Relaxed point defects in Li2TlGaZn4S8 (P-42m)

Each is one defect in a periodic cell, named by the atoms that it adds and removes. Nearby atoms may have rearranged, and its site needn't be the most stable one. Unless it was free, the lattice is the bulk crystal's, which may come from another functional.

Ga in place of one Zn atom (Ga5Li8S32Tl4Zn15, charge +1), loosely relaxed in r2SCAN+rVV10:
64
Lattice="-10.9112 0 0 0 -10.9112 0 -5.4556 -5.4556 10.8995" pbc="T T T"
Li -10.913 -10.903 0.017
Li -5.47 -10.918 0.016
Li -10.908 -5.464 0.017
Li -5.439 -5.45 0.013
S -4.155 -9.605 1.526
S -6.752 -6.761 1.525
S -9.615 -4.154 1.524
S -4.136 -4.146 1.524
S -6.779 -1.307 1.526
S -1.296 -1.299 1.526
S -9.611 -9.548 1.553
S -1.303 -6.817 1.551
Zn -2.74 -10.927 2.802
Ga -10.912 -8.181 2.828
Zn -5.455 -8.185 2.836
Zn -8.166 -5.433 2.795
Zn -10.914 -2.73 2.829
Zn -5.458 -2.73 2.831
Zn -8.165 -10.919 2.859
Zn -2.748 -5.443 2.856
S -9.587 -12.233 4.143
S -4.123 -12.23 4.144
S -12.206 -9.557 4.126
S -9.609 -6.809 4.123
S -4.131 -6.786 4.149
S -12.236 -4.137 4.146
S -6.787 -4.138 4.148
S -6.778 -9.58 4.15
Li -8.18 -2.731 5.441
Li -2.724 -2.727 5.44
Ga -10.872 -10.917 5.475
Ga -5.452 -10.91 5.451
Li -8.17 -8.2 5.453
Li -2.734 -8.17 5.451
Ga -10.948 -5.454 5.473
Ga -5.458 -5.459 5.453
S -12.245 -12.222 6.737
S -6.792 -12.236 6.739
S -4.122 -9.571 6.739
S -6.793 -6.79 6.741
S -9.584 -4.136 6.733
S -4.127 -4.12 6.737
S -9.575 -9.567 6.761
S -12.252 -6.794 6.76
Zn -10.917 -13.64 8.047
Zn -5.463 -13.638 8.042
Zn -13.641 -10.89 8.061
Zn -8.165 -10.902 8.069
Zn -10.909 -8.177 8.086
Zn -5.453 -8.179 8.065
Zn -8.183 -5.466 8.056
Zn -13.658 -5.45 8.063
S -12.217 -15.065 9.376
S -6.744 -15.077 9.367
S -15.086 -12.198 9.359
S -9.611 -12.21 9.366
S -12.208 -9.613 9.386
S -6.746 -9.609 9.391
S -15.074 -6.745 9.385
S -9.611 -6.742 9.385
Tl -8.23 -13.7 10.837
Tl -13.604 -13.567 10.837
Tl -13.649 -8.185 10.884
Tl -8.181 -8.172 10.885

Ga in place of one Tl atom (Ga5Li8S32Tl3Zn16, charge -2), relaxed in r2SCAN+rVV10:
64
Lattice="-10.9112 0 0 0 -10.9112 0 -5.4556 -5.4556 10.8995" pbc="T T T"
Tl -2.681 -8.229 0.267
Tl -8.137 -2.775 0.268
S -9.486 -9.46 1.39
S -6.909 -6.88 1.388
S -4.156 -4.128 1.527
S -1.327 -1.3 1.528
S -4.376 -9.809 1.576
S -1.111 -6.524 1.577
S -9.845 -4.343 1.578
S -6.553 -1.083 1.579
Zn -2.801 -10.924 2.829
Zn -8.123 -10.827 2.774
Zn -5.546 -8.241 2.774
Zn -10.849 -8.094 2.779
Zn -8.274 -5.514 2.777
Zn -2.685 -5.418 2.827
Zn -10.951 -2.772 2.833
Zn -5.442 -2.656 2.837
S -9.563 -12.212 4.049
S -4.156 -6.804 4.048
S -12.214 -9.56 4.054
S -6.811 -4.152 4.056
S -4.098 -12.267 4.248
S -6.827 -9.541 4.248
S -12.286 -4.083 4.245
S -9.56 -6.806 4.254
Ga -10.906 -10.907 5.375
Li -2.73 -8.186 5.421
Ga -5.462 -5.463 5.374
Li -8.183 -2.725 5.424
Li -13.648 -13.633 5.538
Ga -5.459 -10.907 5.475
Li -8.191 -8.175 5.535
Ga -10.93 -5.441 5.479
S -12.214 -12.233 6.698
S -9.589 -9.608 6.702
S -6.763 -6.774 6.704
S -4.138 -4.155 6.699
S -6.757 -12.261 6.777
S -4.106 -9.61 6.778
S -12.267 -6.76 6.778
S -9.613 -4.1 6.775
Zn -10.945 -8.244 8.043
Zn -8.133 -5.416 8.044
Zn -5.44 -13.708 8.102
Zn -10.913 -13.573 8.124
Zn -8.239 -10.962 8.068
Zn -13.569 -10.929 8.101
Zn -5.407 -8.126 8.064
Zn -13.706 -5.456 8.125
S -6.782 -9.585 9.299
S -9.596 -6.773 9.287
S -6.737 -15.096 9.355
S -12.364 -14.913 9.449
S -14.924 -12.355 9.436
S -9.587 -12.229 9.399
S -12.183 -9.632 9.354
S -15.05 -6.781 9.398
Li -5.433 -10.933 10.723
Li -10.938 -5.43 10.723
Ga -13.647 -13.632 10.873
Li -10.922 -10.947 10.868
Tl -8.19 -8.176 10.866
Li -16.33 -5.446 10.868

Ga in place of one Tl atom (Ga5Li8S32Tl3Zn16, charge -1, atomic moments summing to 0.7 μB), loosely relaxed in r2SCAN+rVV10:
64
Lattice="-10.9112 0 0 0 -10.9112 0 -5.4556 -5.4556 10.8995" pbc="T T T"
Li -10.887 -10.896 0.01
Li -5.472 -5.482 0.012
Tl -2.715 -8.197 0.058
Tl -8.172 -2.743 0.058
S -9.494 -9.481 1.401
S -6.883 -6.876 1.406
S -9.706 -4.221 1.549
S -4.154 -4.144 1.535
S -1.317 -1.301 1.532
S -4.232 -9.693 1.551
S -1.237 -6.663 1.552
S -6.681 -1.221 1.55
Zn -8.151 -10.855 2.784
Zn -2.757 -10.911 2.84
Zn -5.51 -8.226 2.786
Zn -10.863 -8.129 2.784
Zn -8.234 -5.5 2.783
Zn -2.708 -5.443 2.841
Zn -10.928 -2.747 2.832
Zn -5.461 -2.7 2.833
S -9.573 -12.206 4.09
S -12.201 -9.565 4.093
S -4.165 -6.798 4.092
S -6.801 -4.164 4.094
S -4.125 -12.247 4.187
S -6.797 -9.574 4.203
S -9.577 -6.785 4.205
S -12.253 -4.112 4.193
Ga -10.902 -10.903 5.416
Li -2.73 -8.186 5.434
Ga -5.467 -5.467 5.416
Li -8.183 -2.727 5.435
Li -13.645 -13.634 5.465
Ga -5.453 -10.916 5.476
Li -8.186 -8.18 5.477
Ga -10.923 -5.445 5.477
S -12.237 -12.241 6.704
S -9.58 -9.582 6.721
S -6.784 -6.789 6.725
S -4.127 -4.132 6.702
S -6.754 -12.264 6.785
S -4.107 -9.613 6.786
S -12.268 -6.753 6.784
S -9.613 -4.103 6.785
Zn -10.926 -8.204 8.047
Zn -5.415 -13.682 8.102
Zn -10.943 -13.595 8.108
Zn -13.595 -10.95 8.103
Zn -8.205 -10.928 8.054
Zn -5.44 -8.163 8.062
Zn -13.68 -5.419 8.109
Zn -8.16 -5.442 8.054
S -6.769 -9.603 9.349
S -9.607 -6.761 9.341
S -6.725 -15.106 9.352
S -9.627 -12.182 9.365
S -12.17 -9.64 9.351
S -15.093 -6.738 9.365
S -12.34 -14.935 9.482
S -14.94 -12.339 9.476
Li -5.436 -10.934 10.834
Li -10.934 -5.434 10.834
Ga -13.641 -13.634 10.895
Tl -8.19 -8.18 10.886

Tl in place of one S atom (Ga4Li8S31Tl5Zn16, charge +1), loosely relaxed in r2SCAN+rVV10:
64
Lattice="-10.9112 0 0 0 -10.9112 0 -5.4556 -5.4556 10.8995" pbc="T T T"
Li -5.531 -5.587 0.011
Tl -8.872 -8.093 0.475
Tl -9.803 -10.938 1.223
S -4.14 -9.572 1.539
S -1.344 -6.645 1.458
S -6.649 -1.371 1.524
S -1.42 -1.431 1.468
S -6.816 -6.767 1.561
S -4.246 -4.257 1.579
S -9.569 -4.162 1.561
Zn -2.719 -10.899 2.78
Zn -5.469 -8.12 2.8
Zn -10.956 -2.803 2.811
Zn -10.965 -7.862 2.863
Zn -2.748 -5.463 2.886
Zn -8.07 -5.411 2.883
Zn -5.38 -2.755 2.924
Zn -7.757 -11.369 3.277
S -12.048 -9.591 3.957
S -9.587 -12.335 4.215
S -4.062 -12.201 4.168
S -6.733 -9.582 4.192
S -4.134 -6.786 4.19
S -9.546 -6.701 4.211
S -12.259 -4.127 4.175
S -6.757 -4.077 4.25
Li -13.512 -8.188 5.34
Li -13.609 -13.612 5.494
Ga -10.845 -10.865 5.47
Ga -5.36 -10.878 5.509
Li -8.137 -8.146 5.471
Ga -10.93 -5.413 5.519
Ga -5.405 -5.421 5.51
Li -8.195 -13.694 5.606
S -12.208 -12.175 6.723
S -6.751 -12.2 6.735
S -9.545 -9.521 6.75
S -4.011 -9.515 6.71
S -12.273 -6.745 6.779
S -6.775 -6.728 6.806
S -4.096 -4.087 6.792
S -9.7 -4.067 6.87
Zn -8.145 -10.881 8.043
Zn -5.395 -8.198 7.986
Zn -10.881 -8.093 8.046
Zn -5.377 -13.54 8.092
Zn -13.578 -10.881 8.078
Zn -8.203 -5.341 8.056
Zn -11.075 -13.595 8.238
Zn -13.564 -5.326 8.158
S -15.081 -12.043 9.327
S -6.706 -15.016 9.4
S -9.574 -12.17 9.361
S -12.096 -9.595 9.362
S -6.782 -9.508 9.362
S -14.993 -6.807 9.38
S -9.61 -6.674 9.406
S -12.448 -14.859 9.585
Li -6.351 -6.348 10.04
Li -5.452 -10.8 10.842
Li -10.989 -16.211 10.874
Tl -8.214 -13.627 10.879
Tl -8.45 -8.357 10.869
Tl -13.561 -8.332 10.889

Tl in place of one S atom (Ga4Li8S31Tl5Zn16, charge +3), loosely relaxed in r2SCAN+rVV10:
64
Lattice="-10.9112 0 0 0 -10.9112 0 -5.4556 -5.4556 10.8995" pbc="T T T"
Li -5.405 -10.888 0.015
Tl -2.804 -8.143 0.02
Li -10.889 -5.401 0.012
Tl -2.909 -2.897 0.032
Tl -8.146 -2.794 0.027
Li -5.481 -5.49 0.05
Tl -10.249 -10.249 0.755
S -1.292 -1.294 1.42
S -4.147 -9.593 1.539
S -1.307 -6.701 1.501
S -9.591 -4.151 1.542
S -6.703 -1.302 1.511
S -6.802 -6.804 1.624
S -4.216 -4.21 1.612
Zn -2.723 -10.922 2.783
Zn -10.921 -2.729 2.783
Zn -5.398 -8.2 2.885
Zn -8.192 -5.397 2.89
Zn -2.717 -5.444 2.901
Zn -5.447 -2.716 2.909
Zn -7.812 -11.222 3.189
Zn -11.208 -7.821 3.16
S -9.613 -12.195 4.099
S -12.19 -9.608 4.09
S -4.084 -12.219 4.154
S -6.73 -9.552 4.241
S -4.118 -6.773 4.191
S -9.552 -6.74 4.231
S -12.219 -4.09 4.152
S -6.778 -4.113 4.203
Li -13.582 -8.173 5.436
Li -13.602 -13.609 5.461
Li -8.18 -13.588 5.455
Ga -10.858 -10.855 5.492
Ga -5.366 -10.904 5.507
Li -8.136 -8.141 5.533
Ga -10.908 -5.38 5.502
Ga -5.419 -5.419 5.49
S -12.21 -12.199 6.741
S -6.753 -12.211 6.759
S -4.028 -9.553 6.759
S -9.545 -9.538 6.777
S -12.22 -6.756 6.759
S -6.734 -6.729 6.84
S -4.086 -4.084 6.766
S -9.578 -4.04 6.765
Zn -5.428 -13.62 8.045
Zn -5.358 -8.207 8.02
Zn -13.62 -5.428 8.045
Zn -8.212 -5.357 8.016
Zn -10.886 -13.557 8.075
Zn -13.559 -10.867 8.076
Zn -8.123 -10.865 8.068
Zn -10.874 -8.124 8.071
S -12.16 -15.067 9.373
S -6.722 -15.017 9.438
S -15.073 -12.149 9.364
S -9.584 -12.143 9.391
S -12.146 -9.58 9.406
S -6.724 -9.53 9.401
S -15.016 -6.717 9.441
S -9.539 -6.717 9.399
Li -6.506 -6.503 9.782
Tl -13.42 -13.398 10.693

Tl in place of one S atom (Ga4Li8S31Tl5Zn16, charge -1), relaxed in r2SCAN+rVV10:
64
Lattice="-10.9112 0 0 0 -10.9112 0 -5.4556 -5.4556 10.8995" pbc="T T T"
Li -5.559 -5.564 0.028
Tl -2.711 -2.705 0.028
S -6.939 -6.934 1.42
S -4.117 -9.586 1.536
S -1.443 -6.574 1.468
S -4.16 -4.165 1.479
S -9.59 -4.107 1.537
S -6.549 -1.448 1.463
S -1.225 -1.211 1.548
Tl -9.806 -9.808 2.055
Zn -5.544 -8.155 2.749
Zn -8.171 -5.55 2.749
Zn -7.938 -11.233 2.86
Zn -2.719 -10.873 2.884
Zn -11.305 -8.001 2.89
Zn -2.805 -5.386 2.871
Zn -5.386 -2.818 2.876
Zn -10.879 -2.705 2.88
S -6.739 -9.643 4.131
S -9.663 -6.766 4.109
S -4.174 -6.785 4.12
S -6.795 -4.182 4.118
S -4.1 -12.262 4.166
S -12.26 -4.096 4.16
S -9.575 -12.344 4.311
S -12.382 -9.575 4.348
Li -8.178 -8.179 5.358
Ga -10.885 -5.409 5.442
Li -13.623 -13.63 5.502
Ga -10.896 -10.896 5.498
Ga -5.4 -10.882 5.459
Li -2.803 -8.083 5.509
Ga -5.465 -5.463 5.451
Li -8.087 -2.779 5.48
S -6.781 -12.196 6.714
S -9.541 -9.538 6.741
S -4.12 -9.527 6.749
S -12.199 -6.778 6.71
S -6.795 -6.796 6.743
S -9.522 -4.109 6.716
S -12.226 -12.219 6.767
S -4.139 -4.133 6.752
Zn -10.851 -13.603 8.024
Zn -5.404 -13.518 8.033
Zn -13.598 -10.85 8.045
Zn -13.525 -5.404 8.023
Zn -8.174 -5.431 8.044
Zn -8.138 -10.862 8.064
Zn -5.443 -8.17 8.067
Zn -10.867 -8.138 8.062
S -12.07 -15.062 9.26
S -6.767 -14.969 9.311
S -9.588 -12.157 9.348
S -15.046 -12.081 9.276
S -14.979 -6.751 9.321
S -12.155 -9.578 9.362
S -6.723 -9.57 9.408
S -9.561 -6.723 9.39
Li -5.593 -5.566 10.611
Tl -14.052 -14.075 10.707
Li -10.888 -16.303 10.875
Tl -8.204 -13.601 10.888
Li -16.289 -10.906 10.887
Tl -13.604 -8.188 10.894

Tl in place of one S atom (Ga4Li8S31Tl5Zn16, charge +2, atomic moments summing to 0.7 μB), loosely relaxed in r2SCAN+rVV10:
64
Lattice="-10.9112 0 0 0 -10.9112 0 -5.4556 -5.4556 10.8995" pbc="T T T"
Li -5.532 -5.544 0.006
Tl -8.146 -2.797 0.007
Tl -8.265 -8.208 0.071
Tl -10.327 -10.398 1.003
S -1.428 -1.424 1.444
S -4.154 -9.567 1.541
S -1.309 -6.68 1.477
S -9.569 -4.153 1.546
S -6.681 -1.306 1.493
S -6.778 -6.769 1.605
S -4.255 -4.253 1.594
Zn -2.762 -10.931 2.77
Zn -10.939 -2.765 2.77
Zn -5.419 -8.127 2.862
Zn -8.128 -5.411 2.873
Zn -2.723 -5.437 2.886
Zn -5.436 -2.725 2.897
Zn -11.203 -7.792 3.134
Zn -7.783 -11.22 3.169
S -12.18 -9.605 4.045
S -9.61 -12.19 4.057
S -4.09 -12.221 4.164
S -6.715 -9.545 4.225
S -4.1 -6.762 4.204
S -9.547 -6.725 4.219
S -12.223 -4.1 4.164
S -6.767 -4.095 4.217
Li -8.192 -13.579 5.443
Li -13.568 -8.18 5.419
Li -13.596 -13.605 5.478
Ga -5.364 -10.889 5.512
Ga -10.841 -10.839 5.462
Li -8.124 -8.13 5.51
Ga -10.894 -5.378 5.512
Ga -5.402 -5.403 5.502
S -12.18 -12.175 6.711
S -6.749 -12.217 6.739
S -12.227 -6.75 6.745
S -9.532 -9.526 6.757
S -4.013 -9.544 6.753
S -6.728 -6.725 6.83
S -4.079 -4.079 6.785
S -9.571 -4.03 6.769
Zn -8.097 -10.863 8.043
Zn -5.328 -8.175 8.024
Zn -10.868 -8.098 8.047
Zn -8.177 -5.329 8.024
Zn -5.386 -13.567 8.078
Zn -10.906 -13.546 8.097
Zn -13.543 -10.889 8.086
Zn -13.565 -5.379 8.085
S -15.031 -12.116 9.343
S -12.152 -15.003 9.371
S -9.554 -12.125 9.368
S -12.122 -9.556 9.379
S -6.714 -9.52 9.381
S -9.535 -6.703 9.381
S -6.692 -15.015 9.452
S -15.01 -6.697 9.452
Li -6.49 -6.49 9.87
Li -10.876 -16.298 10.875
Tl -8.253 -13.606 10.896
Li -16.306 -10.861 10.872
Tl -8.436 -8.419 10.873

Zn in place of one Li atom (Ga8Li15S64Tl8Zn33, charge +1), relaxed in r2SCAN+rVV10:
128
Lattice="0 10.9112 -10.8995 10.9112 0 -10.8995 -10.9112 0 -10.8995" pbc="T T T"
Zn -0.009 8.176 -29.871
Zn -2.734 10.9 -29.871
Zn 2.703 10.893 -29.906
S 1.338 9.583 -28.553
Li -2.727 8.182 -27.221
Ga 5.459 10.909 -27.213
S 1.327 6.787 -25.954
S -1.298 9.614 -25.954
S 4.12 9.583 -25.944
Zn 0.007 8.182 -24.639
Zn 2.757 10.894 -24.595
S 1.288 4.168 -23.332
S -1.301 6.757 -23.334
S 4.156 6.753 -23.325
S -4.155 9.611 -23.334
S 1.295 9.62 -23.321
S 6.752 9.616 -23.317
Li -5.452 5.458 -21.778
Li -0.005 5.461 -21.796
Li 5.46 5.459 -21.795
Tl -2.729 8.184 -21.811
Tl 2.738 8.185 -21.81
Li -5.451 10.906 -21.796
Li -0.004 10.907 -21.777
Li 5.46 10.906 -21.773
Li 10.908 10.908 -21.794
S 1.317 1.316 -20.294
S -1.304 4.149 -20.277
S 4.141 4.139 -20.295
S -4.144 6.767 -20.267
S 1.306 6.76 -20.277
S 6.765 6.763 -20.276
S -6.761 9.606 -20.276
S -1.312 9.598 -20.266
S 4.143 9.6 -20.268
S 9.605 9.603 -20.276
Zn -5.455 2.728 -18.958
Zn -0.018 2.701 -19.008
Zn 5.474 2.754 -19.007
Zn -2.732 5.449 -18.966
Zn -8.181 5.455 -18.958
Zn 2.755 5.474 -19.008
Zn 8.192 5.465 -18.972
Zn -5.461 8.178 -18.965
Zn 0.006 8.187 -18.965
Zn 5.467 8.19 -18.971
Zn 2.727 10.91 -18.958
S -1.328 1.337 -17.655
S 4.102 1.354 -17.651
S 1.353 4.103 -17.652
S 6.785 4.118 -17.654
S 4.119 6.784 -17.654
S -4.125 4.13 -17.644
S -6.781 6.785 -17.644
S -1.302 6.757 -17.649
S 9.579 6.788 -17.64
S -4.154 9.61 -17.648
S 1.326 9.581 -17.644
S 6.789 9.578 -17.639
Ga 0.002 0.002 -16.393
Zn 2.727 2.729 -16.351
Ga 5.455 5.453 -16.393
Li -2.727 8.183 -16.367
Li -8.182 2.727 -16.346
Li -2.733 2.728 -16.348
Ga -5.456 5.454 -16.347
Ga -0.003 5.459 -16.314
Li -8.181 8.176 -16.348
Li 2.728 8.189 -16.348
S -4.124 1.327 -15.054
S 9.58 4.129 -15.054
S -4.123 6.788 -15.055
S 6.753 6.752 -15.054
S -1.332 9.58 -15.055
S 4.129 9.58 -15.054
S 6.785 1.335 -15.045
S 1.356 1.357 -15.045
S -6.783 4.128 -15.047
S -1.329 4.121 -15.045
S 4.1 4.099 -15.044
S 1.336 6.784 -15.045
Zn -2.729 0.008 -13.739
Zn -5.453 2.727 -13.744
Zn 5.473 2.699 -13.696
Zn -0.019 2.756 -13.696
Zn 8.185 5.449 -13.739
Zn -8.184 5.459 -13.744
Zn -2.733 5.466 -13.727
Zn 2.7 5.474 -13.696
Zn -5.447 8.177 -13.728
Zn -0.009 8.191 -13.728
Zn 5.448 8.185 -13.739
Zn -2.72 10.903 -13.728
Zn 2.731 10.909 -13.743
S -6.743 1.289 -12.432
S -1.292 1.296 -12.42
S 4.154 1.302 -12.4
S 9.615 1.301 -12.426
S -4.159 4.156 -12.426
S 1.302 4.153 -12.401
S 6.747 4.16 -12.421
S 4.16 6.748 -12.421
S -1.295 6.752 -12.417
S 1.3 9.615 -12.426
Tl -8.184 2.729 -10.954
Tl -2.728 2.739 -10.91
Tl 2.727 2.728 -10.871
Tl 8.182 2.718 -10.91
Li -0.004 5.459 -10.873
Tl -2.728 8.184 -10.909
Tl 2.717 8.184 -10.91
S -4.15 1.306 -9.377
S 1.302 1.301 -9.366
S 6.766 1.312 -9.368
S -1.309 4.141 -9.368
S 4.154 4.152 -9.366
S 1.314 6.765 -9.369
Zn -2.723 0.006 -8.066
Zn 0.001 2.725 -8.058
S 4.127 1.328 -6.75
S -1.329 1.325 -6.745
S 1.329 4.127 -6.749
Ga 5.454 0.002 -5.454
Ga 0.002 5.454 -5.454
Ga 0.002 0.001 -5.448
Li -2.72 2.726 -5.449
S 1.329 1.328 -4.148
Zn -0.003 2.73 -2.845

Li in place of one Zn atom (Ga8Li17S64Tl8Zn31, charge -1), relaxed in r2SCAN+rVV10:
128
Lattice="0 10.9112 -10.8995 10.9112 0 -10.8995 -10.9112 0 -10.8995" pbc="T T T"
Zn 0.005 8.188 -29.865
Zn 2.709 10.906 -29.892
S 1.328 9.57 -28.539
Li 2.726 8.182 -27.243
S 4.13 9.585 -25.95
S 1.332 6.778 -25.942
S -1.331 9.564 -25.934
Zn -0.003 8.181 -24.632
Zn -2.726 10.907 -24.644
S 1.314 4.147 -23.314
S -1.298 6.752 -23.326
S 4.157 6.757 -23.323
S -4.159 9.615 -23.319
S 1.298 9.611 -23.321
S 6.752 9.611 -23.325
Tl 2.681 2.671 -21.759
Tl -2.685 2.784 -21.758
Li 5.444 5.445 -21.789
Li -5.451 5.452 -21.79
Li 0.003 5.46 -21.791
Tl -8.18 8.198 -21.809
Tl -2.734 8.17 -21.812
Tl 2.724 8.183 -21.8
Li 10.905 10.906 -21.791
S 1.3 1.243 -20.292
S 4.137 4.145 -20.284
S -1.299 4.209 -20.292
S -4.16 6.775 -20.275
S 1.314 6.769 -20.266
S 6.755 6.757 -20.278
S -6.75 9.589 -20.272
S -1.313 9.603 -20.281
S 4.156 9.608 -20.277
S 9.595 9.596 -20.266
Zn -5.434 2.719 -18.974
Li 0.002 2.726 -18.963
Zn 5.432 2.734 -18.971
Zn -8.182 5.456 -18.971
Zn -2.707 5.459 -18.994
Zn 8.175 5.453 -18.967
Zn -5.454 8.182 -18.965
Zn -0.007 8.178 -18.966
Zn 5.456 8.182 -18.963
Zn -2.729 10.909 -18.97
Zn -2.721 0.016 -18.933
Zn 2.72 5.438 -18.935
S 4.118 1.322 -17.654
S -4.118 4.133 -17.656
S -1.343 1.3 -17.636
S 6.779 4.123 -17.647
S 1.343 4.155 -17.637
S -6.786 6.785 -17.647
S -1.329 6.796 -17.641
S 4.138 6.791 -17.646
S 9.582 6.777 -17.65
S -4.124 9.58 -17.646
S 1.327 9.59 -17.649
S 6.773 9.574 -17.644
Ga -0.038 0.001 -16.372
Li -2.704 2.714 -16.364
Li 2.704 2.74 -16.363
Ga -5.447 5.45 -16.364
Ga 0.038 5.456 -16.375
Ga -5.453 0 -16.349
Li -8.18 2.728 -16.342
Li 8.182 2.726 -16.344
Ga 5.449 5.454 -16.348
Ga 10.91 5.455 -16.345
Li -2.725 8.182 -16.341
Li 2.731 8.185 -16.348
Li 8.181 8.18 -16.345
S -4.127 1.332 -15.05
S 1.319 1.316 -15.057
S 6.776 1.325 -15.052
S -6.775 4.131 -15.052
S -1.319 4.141 -15.06
S 4.125 4.123 -15.048
S 9.583 4.126 -15.046
S -4.131 6.781 -15.05
S 1.33 6.805 -15.036
S 6.781 6.781 -15.047
S -1.332 9.589 -15.042
S 4.127 9.585 -15.047
Zn -0.001 2.73 -13.762
Zn 2.715 0.002 -13.746
Zn -5.457 2.724 -13.732
Zn 5.458 2.732 -13.732
Zn -8.182 5.442 -13.725
Zn 8.173 5.448 -13.725
Zn -2.715 5.453 -13.746
Zn 2.726 5.463 -13.744
Zn -5.457 8.183 -13.736
Zn 0.003 8.187 -13.731
Zn 5.454 8.184 -13.732
S -6.751 1.311 -12.421
S -1.297 1.302 -12.428
S 4.154 1.292 -12.429
S 9.597 1.311 -12.414
S 6.75 4.146 -12.421
S -4.155 4.164 -12.429
S 1.296 4.157 -12.428
S -1.3 6.757 -12.421
S 4.156 6.754 -12.418
S 1.298 9.616 -12.426
Li -5.463 0.003 -10.89
Li -0.001 0.002 -10.891
Li 5.465 0.008 -10.89
Tl -2.736 2.722 -10.918
Tl 2.733 2.735 -10.92
Li -0.001 5.454 -10.89
Tl -2.727 8.185 -10.902
S -4.15 1.312 -9.373
S 1.314 1.312 -9.378
S 6.774 1.307 -9.385
S -1.314 4.142 -9.377
S 4.149 4.141 -9.374
S 1.312 6.763 -9.381
Zn 2.736 0.002 -8.068
Zn 0.001 2.727 -8.07
S -1.327 1.327 -6.749
S 4.13 1.333 -6.749
S 1.328 4.127 -6.749
Ga -5.462 0.005 -5.464
Ga 0.001 0.001 -5.444
S 1.328 1.33 -4.145
Zn -2.728 0.015 -2.826
Zn 2.738 0.009 -2.824
Zn 0 2.729 -2.815
